Relaxed point defects in GaFeNi2 (P4/mmm)

Each is one defect in a periodic cell, named by the atoms that it adds and removes. Nearby atoms may have rearranged, and its site needn't be the most stable one. Unless it was free, the lattice is the bulk crystal's, which may come from another functional.

One interstitial H atom (Fe2Ga2HNi4, net moment 5.8 μB), relaxed in r2SCAN with the lattice free:
9
Lattice="3.5743 3.5743 0 7.1486 0 0 -17.8714 0 -3.667" pbc="T T T"
Fe -15.968 1.69 -3.635
Ga -10.607 3.477 -3.558
Ga -7.032 3.477 -3.558
Fe -12.394 1.69 -3.481
Ni -3.461 1.69 -1.725
H -1.671 1.69 -1.725
Ni 0.119 1.69 -1.725
Ni -1.671 3.48 -1.725
Ni 1.903 3.475 -1.725
